Relaxed crystal structures

Nd2NiRh3Ge4 (P-4m2), relaxed in r2SCAN:
{"group": "P-4m2", "cell": {"a": 4.149, "c": 10.335}, "sites": [["Nd", "2g", 0, 0.5, 0.2463], ["Ni", "1a", 0, 0, 0], ["Rh", "1b", 0.5, 0.5, 0], ["Rh", "1c", 0.5, 0.5, 0.5], ["Rh", "1d", 0, 0, 0.5], ["Ge", "2g", 0, 0.5, 0.6273], ["Ge", "2g", 0, 0.5, 0.8795]]}

La2Rh3PdGe4 (P-4m2), relaxed in r2SCAN:
{"group": "P-4m2", "cell": {"a": 4.233, "c": 10.525}, "sites": [["La", "2g", 0, 0.5, 0.2516], ["Pd", "1a", 0, 0, 0], ["Rh", "1b", 0.5, 0.5, 0], ["Rh", "1c", 0.5, 0.5, 0.5], ["Rh", "1d", 0, 0, 0.5], ["Ge", "2g", 0, 0.5, 0.6222], ["Ge", "2g", 0, 0.5, 0.8752]]}

Rh2PdIn3Ge4 (I4/mmm), relaxed in r2SCAN:
{"group": "I4/mmm", "cell": {"a": 9.016, "c": 9.062}, "sites": [["Rh", "8i", 0.3284, 0, 0], ["Pd", "4e", 0, 0, 0.329], ["In", "4d", 0, 0.5, 0.25], ["In", "8j", 0.248, 0.5, 0], ["Ge", "16m", 0.1662, 0.1662, 0.159]]}

Sr2RhPd3Ge4 (P-4m2), relaxed in r2SCAN:
{"group": "P-4m2", "cell": {"a": 4.349, "c": 10.378}, "sites": [["Sr", "2g", 0, 0.5, 0.25], ["Rh", "1a", 0, 0, 0], ["Pd", "1b", 0.5, 0.5, 0], ["Pd", "1c", 0.5, 0.5, 0.5], ["Pd", "1d", 0, 0, 0.5], ["Ge", "2g", 0, 0.5, 0.6219], ["Ge", "2g", 0, 0.5, 0.8817]]}

Ac2Rh3PdGe4 (P-4m2), relaxed in r2SCAN:
{"group": "P-4m2", "cell": {"a": 4.309, "c": 10.763}, "sites": [["Ac", "2g", 0, 0.5, 0.2507], ["Pd", "1a", 0, 0, 0], ["Rh", "1b", 0.5, 0.5, 0], ["Rh", "1c", 0.5, 0.5, 0.5], ["Rh", "1d", 0, 0, 0.5], ["Ge", "2g", 0, 0.5, 0.6159], ["Ge", "2g", 0, 0.5, 0.883]]}

La2Rh3CuGe4 (P-4m2), relaxed in r2SCAN:
{"group": "P-4m2", "cell": {"a": 4.223, "c": 10.422}, "sites": [["La", "2g", 0, 0.5, 0.2472], ["Cu", "1a", 0, 0, 0], ["Rh", "1b", 0.5, 0.5, 0], ["Rh", "1c", 0.5, 0.5, 0.5], ["Rh", "1d", 0, 0, 0.5], ["Ge", "2g", 0, 0.5, 0.6238], ["Ge", "2g", 0, 0.5, 0.879]]}
